Relaxed surfaces of Al2BeTe4 (I-42m)

Miller indices refer to the conventional cell with roughly a = 5.7 Å, c = 11.6 Å. A slab's termination, or an adsorbate's site, needn't be the most stable one. Unless it was free, the lattice is the bulk crystal's, which may come from another functional.

A (103) slab (8 Al, 4 Be and 16 Te atoms), relaxed in r2SCAN+rVV10:
28
Lattice="5.7694 0 0 -2.8847 10.3896 0 0 0 26.4895" pbc="T T F"
Te 1.532 5.168 6.866
Te 1.233 9.437 7.378
Al 0.405 7.15 7.968
Te 4.345 2.664 8.532
Be 3.127 0.611 8.76
Al 2.801 4.736 9.059
Te -1.514 6.859 9.709
Te 1.326 0.196 10.261
Al -0.037 2.388 10.75
Te 1.46 4.435 11.325
Be -0.07 6.34 11.638
Te 1.405 8.284 11.86
Al -0.086 10.353 12.434
Te 4.265 2.076 12.909
Te -1.505 5.842 13.58
Al 2.799 7.956 14.055
Te -1.479 10.024 14.629
Be -0.07 1.579 14.852
Te 1.46 3.484 15.164
Al -0.037 5.53 15.739
Te 1.326 7.723 16.228
Te 4.255 1.06 16.78
Al 2.801 3.182 17.43
Be 3.127 7.307 17.73
Te -1.424 5.254 17.958
Al 0.405 0.769 18.522
Te -1.652 8.871 19.112
Te 1.532 2.75 19.623

A (110) slab (8 Al, 4 Be and 16 Te atoms), relaxed in r2SCAN+rVV10:
28
Lattice="7.0493 0 0 -2.3274 6.654 0 0 0 30.6542" pbc="T T F"
Te 1.638 4.023 6.438
Be 3.086 2.995 7.96
Al 0.361 4.928 8.41
Te 2.329 0.921 8.919
Te 4.794 4.392 8.919
Te 1.288 4.27 10.881
Te 5.998 0.927 11.119
Al 3.484 0.243 11.158
Al 5.814 3.526 11.159
Be -0.064 0.226 13.239
Te 2.186 1.183 13.232
Te 4.498 4.441 13.232
Al 3.445 0.238 15.327
Al -1.244 3.565 15.327
Te 1.263 4.287 15.295
Te 5.951 0.96 15.359
Te 2.137 1.114 17.423
Be 2.297 3.553 17.415
Te 4.547 4.51 17.423
Al 3.454 0.199 19.495
Al -1.204 3.57 19.496
Te 1.309 4.254 19.535
Te 5.976 0.943 19.773
Te 2.433 1.065 21.735
Te 4.69 4.248 21.735
Al 5.049 1.601 22.244
Be -1.603 6.322 22.694
Te 6.326 0.696 24.217

A (001) slab (12 Al, 6 Be and 24 Te atoms), relaxed in r2SCAN+rVV10 with the first 24 atoms held:
42
Lattice="8.1592 0 0 0 8.1592 0 0 0 31.5067" pbc="T T F"
Te 2.002 0 11.614
Te 6.157 0 11.614
Te 2.078 4.08 11.614
Te 6.081 4.08 11.614
Be 4.08 0 12.879
Be 0 4.08 12.879
Te 0 2.002 14.143
Te 4.08 2.078 14.143
Te 4.08 6.081 14.143
Te 0 6.157 14.143
Al 2.04 2.04 15.753
Al 6.119 2.04 15.753
Al 2.04 6.119 15.753
Al 6.119 6.119 15.753
Te 2.078 0 17.363
Te 6.081 0 17.363
Te 2.002 4.08 17.363
Te 6.157 4.08 17.363
Be 0 0 18.628
Be 4.08 4.08 18.628
Te 4.08 2.002 19.892
Te 0 2.078 19.892
Te 0 6.081 19.892
Te 4.08 6.157 19.892
Te 4.08 2.071 8.242
Te 4.08 6.088 8.242
Be 0 0 8.329
Te 0 2.217 8.364
Te 0 5.942 8.364
Al 2.207 2.046 9.967
Al 5.952 2.046 9.967
Al 2.207 6.113 9.967
Al 5.952 6.113 9.967
Al 2.046 1.873 21.54
Al 6.113 1.873 21.54
Al 2.046 6.286 21.54
Al 6.113 6.286 21.54
Te 2.217 4.08 23.143
Te 5.942 4.08 23.143
Be 0 4.08 23.179
Te 2.071 0 23.265
Te 6.088 0 23.265

A (102) slab (12 Al, 6 Be and 24 Te atoms), relaxed in r2SCAN+rVV10:
42
Lattice="5.7694 0 0 0 16.2894 0 0 0 24.7233" pbc="T T F"
Te 3.985 4.265 6.421
Te 4.461 0.059 6.848
Te 4.32 8.027 6.993
Te 4.478 12.303 7.048
Al 3.253 2.15 7.56
Be 3.095 6.039 7.573
Al 3.242 10.286 7.721
Te 1.468 14.15 9.01
Al 5.664 16.232 9.117
Te 1.33 5.871 9.15
Al 5.751 8.09 9.235
Be 5.664 12.287 9.161
Te 1.37 2.147 9.362
Te 1.371 10.267 9.465
Te 4.287 3.949 11.168
Te 4.281 12.11 11.213
Be 2.822 1.99 11.329
Al 2.792 6.074 11.342
Al 2.783 14.245 11.278
Te 4.325 0.071 11.398
Te 4.26 8.231 11.387
Te 1.375 1.899 13.336
Te 1.441 10.059 13.325
Al 5.676 4.056 13.381
Be 5.707 8.14 13.394
Al 5.668 12.174 13.445
Te 1.396 14.31 13.51
Te 1.402 6.182 13.555
Te 4.256 16.153 15.258
Te 4.255 7.983 15.361
Al 2.867 2.04 15.488
Te 4.214 4.259 15.573
Al 2.779 10.188 15.606
Be 2.78 14.132 15.562
Te 4.352 12.269 15.714
Al 0.357 16.133 17.002
Be 0.21 4.091 17.151
Al 0.369 7.981 17.164
Te 1.435 2.103 17.731
Te 1.594 14.116 17.675
Te 1.576 10.071 17.875
Te 1.1 5.865 18.303

A (001) slab (12 Al, 6 Be and 24 Te atoms), relaxed in r2SCAN+rVV10:
42
Lattice="5.7694 0 0 0 11.5388 0 0 0 31.5067" pbc="T T F"
Te 4.321 4.319 8.091
Te 1.449 7.219 8.091
Te 1.574 1.593 8.198
Te 4.195 9.947 8.198
Be 0 0 8.273
Al 2.885 5.769 9.689
Al 5.679 3.055 9.824
Al 0.091 8.484 9.822
Al 2.885 0.001 9.908
Te 4.402 1.421 11.474
Te 1.442 4.392 11.453
Te 4.329 7.146 11.452
Te 1.367 10.118 11.473
Be 2.875 2.9 12.773
Be 2.895 8.638 12.769
Te 1.428 1.429 14.116
Te 4.354 4.347 14.113
Te 1.419 7.192 14.11
Te 4.339 10.111 14.114
Al 2.884 5.768 15.748
Al 2.886 0.001 15.755
Al 5.768 2.886 15.759
Al 0.002 8.653 15.751
Te 4.303 1.462 17.396
Te 1.469 4.307 17.394
Te 4.313 7.226 17.39
Te 1.454 10.082 17.393
Be 0.01 0.016 18.738
Be 5.76 5.754 18.734
Te 1.518 7.233 20.033
Te 4.252 10.075 20.034
Te 1.444 1.508 20.055
Te 4.327 4.262 20.054
Al 0 8.654 21.599
Al 2.976 0.17 21.684
Al 2.794 5.599 21.683
Al 0 2.885 21.818
Be 2.885 8.654 23.234
Te 4.459 7.061 23.309
Te 1.311 10.246 23.309
Te 4.334 1.435 23.416
Te 1.437 4.335 23.415

A (103) slab (12 Al, 6 Be and 24 Te atoms), relaxed in r2SCAN+rVV10 with the first 14 atoms held:
42
Lattice="5.7694 0 0 -2.8847 10.3896 0 0 0 32.8743" pbc="T T F"
Te -1.469 5.838 13.515
Al 2.885 7.953 14.043
Te -1.416 10.023 14.601
Be 0 1.556 14.841
Te 1.469 3.48 15.081
Al 0 5.55 15.639
Te 1.416 7.664 16.167
Te 4.3 1.032 16.707
Al 2.885 3.147 17.235
Te -1.416 5.217 17.793
Be 2.885 7.14 18.033
Te -1.416 9.064 18.274
Al 0 0.744 18.831
Te 1.416 2.859 19.359
Te 1.591 5.15 6.815
Te 1.288 9.422 7.327
Al 0.462 7.133 7.912
Te 4.399 2.642 8.498
Be 3.185 0.585 8.724
Al 2.861 4.722 9.01
Te -1.457 6.85 9.653
Te 1.382 0.181 10.225
Al 0.02 2.376 10.714
Te 1.514 4.43 11.272
Be -0.017 6.338 11.586
Te 1.465 8.272 11.848
Al -0.032 10.342 12.397
Te 4.329 2.058 12.881
Te 1.445 6.639 19.993
Al -0.032 8.744 20.478
Te 4.35 0.425 21.026
Be 2.867 2.359 21.288
Te 4.399 4.266 21.603
Al 2.905 6.321 22.16
Te -1.503 8.516 22.649
Te 1.427 1.847 23.222
Al -0.024 3.975 23.864
Be 0.3 8.112 24.15
Te 1.515 6.055 24.377
Al 3.346 1.564 24.963
Te 1.288 9.664 25.547
Te 4.476 3.547 26.059
